Relaxed structures from a DFT study of interstitial B at the (011) twin boundary in MnP-type NiSi

They can include metastable forms and reference structures, such as a clean host or a free molecule. Learned potentials proposed many of the starting structures, and made any amorphous part.

A slab (BNi80Si80), relaxed in r2SCAN with the first 24 atoms held:
161
Lattice="5.111 6.4961 0 -5.111 6.4961 0 0 0 40.47" pbc="T T F"
Si -0.293 2.347 19.711
Si 0.298 5.595 19.711
Si -0.293 8.843 19.711
Si 0.298 12.091 19.711
Si -2.95 4.055 20.719
Si 2.161 4.055 20.719
Si -2.156 7.303 20.719
Si 2.955 7.303 20.719
Ni 1.278 2.13 21.662
Ni -1.276 2.772 21.68
Ni -1.273 5.379 21.662
Ni 3.838 5.378 21.662
Ni -3.829 6.02 21.68
Ni 1.282 6.02 21.68
Ni 1.278 8.627 21.662
Ni -1.276 9.268 21.68
Si -0.399 0.802 22.62
Si 0.404 4.05 22.62
Si -0.399 7.298 22.62
Si 0.404 10.546 22.62
Si -2.842 5.568 23.636
Si 2.269 5.568 23.636
Si -2.263 8.816 23.636
Si 2.848 8.816 23.636
B 2.52 7.393 5.718
Si 2.186 5.663 6.354
Si 2.953 9.084 6.422
Si -2.976 5.757 6.522
Si -2.148 8.982 6.519
Ni 1.272 3.789 7.231
Ni -1.287 7.026 7.302
Ni 3.834 7.026 7.341
Ni 1.268 10.314 7.311
Ni -1.332 4.43 7.46
Ni -3.769 7.695 7.548
Ni 1.367 7.7 7.507
Ni -1.355 10.911 7.53
Si 0.387 5.732 8.145
Si -0.36 2.498 8.202
Si -0.357 8.975 8.212
Si 0.353 12.234 8.235
Si -2.885 4.245 9.267
Si 2.209 4.205 9.255
Si -2.228 7.471 9.276
Si 2.888 7.493 9.28
Ni -1.216 5.538 10.007
Ni 3.87 5.548 10.015
Ni 1.218 8.799 10.013
Ni 1.231 2.285 10.064
Ni -1.301 2.881 10.333
Ni 1.307 6.113 10.308
Ni -3.799 6.119 10.379
Ni -1.317 9.361 10.36
Si -0.366 0.932 11.149
Si 0.364 4.188 11.137
Si -0.346 7.423 11.123
Si 0.344 10.678 11.126
Si -2.187 5.813 12.085
Si 2.906 5.802 12.082
Si -2.908 9.062 12.112
Si 2.2 9.059 12.085
Ni -1.238 3.865 12.874
Ni -3.868 7.116 12.889
Ni 1.245 7.114 12.877
Ni -1.234 10.36 12.894
Ni 1.318 4.45 13.227
Ni -1.304 7.698 13.207
Ni 3.789 7.692 13.23
Ni 1.321 10.954 13.202
Si 0.359 2.503 14.004
Si -0.358 5.754 13.999
Si 0.374 9.006 13.995
Si -0.363 12.246 13.995
Si -2.194 4.112 14.957
Si 2.918 4.117 14.971
Si -2.908 7.367 14.963
Si 2.191 7.363 14.967
Ni -1.238 2.167 15.747
Ni -3.869 5.421 15.731
Ni 1.239 5.417 15.744
Ni -1.233 8.668 15.737
Ni 1.317 2.752 16.088
Ni -1.312 5.998 16.083
Ni 3.799 6.003 16.082
Ni 1.318 9.248 16.085
Si 0.372 0.803 16.877
Si -0.367 4.05 16.878
Si 0.368 7.301 16.879
Si -0.36 10.552 16.876
Si -2.903 5.647 17.822
Si 2.208 5.649 17.827
Si -2.201 8.897 17.824
Si 2.905 8.897 17.829
Ni 1.243 3.717 18.601
Ni -1.238 6.965 18.601
Ni 3.874 6.966 18.599
Ni 1.242 10.214 18.602
Ni -1.334 4.271 18.979
Ni -3.772 7.517 18.979
Ni 1.339 7.518 18.983
Ni -1.333 10.767 18.978
Ni -1.215 4.238 24.355
Ni -3.89 7.486 24.355
Ni 1.221 7.486 24.354
Ni -1.215 10.735 24.355
Ni 1.318 3.692 24.743
Ni -1.312 6.94 24.743
Ni 3.799 6.94 24.744
Ni 1.318 10.188 24.743
Si -0.34 2.37 25.515
Si 0.346 5.619 25.515
Si -0.339 8.867 25.515
Si 0.346 12.115 25.516
Si -2.186 4.018 26.464
Si 2.925 4.018 26.464
Si -2.919 7.266 26.464
Si 2.192 7.266 26.464
Ni 1.244 2.715 27.267
Ni -1.238 5.963 27.267
Ni 3.873 5.963 27.267
Ni 1.244 9.211 27.267
Ni -1.315 2.132 27.596
Ni -3.79 5.38 27.596
Ni 1.321 5.38 27.596
Ni -1.315 8.628 27.596
Si 0.357 0.827 28.376
Si -0.351 4.075 28.376
Si 0.357 7.323 28.376
Si -0.351 10.571 28.376
Si -2.192 5.676 29.345
Si 2.919 5.676 29.345
Si -2.913 8.924 29.345
Si 2.198 8.924 29.345
Ni 1.252 4.366 30.131
Ni -1.246 7.614 30.131
Ni 3.865 7.614 30.131
Ni 1.252 10.863 30.131
Ni -1.32 3.786 30.439
Ni -3.785 7.034 30.439
Ni 1.326 7.034 30.439
Ni -1.32 10.282 30.439
Si 0.34 2.474 31.211
Si -0.333 5.722 31.211
Si 0.34 8.97 31.211
Si -0.333 12.218 31.211
Si -2.898 3.956 32.262
Si 2.213 3.956 32.262
Si -2.207 7.204 32.262
Si 2.905 7.204 32.262
Ni -1.206 2.644 32.954
Ni -3.899 5.893 32.955
Ni 1.212 5.893 32.955
Ni -1.206 9.14 32.954
Ni 1.279 2.01 33.191
Ni -1.273 5.258 33.191
Ni 3.838 5.258 33.19
Ni 1.279 8.506 33.191
Si -0.4 0.708 33.966
Si 0.406 3.956 33.966
Si -0.4 7.204 33.965
Si 0.406 10.452 33.966
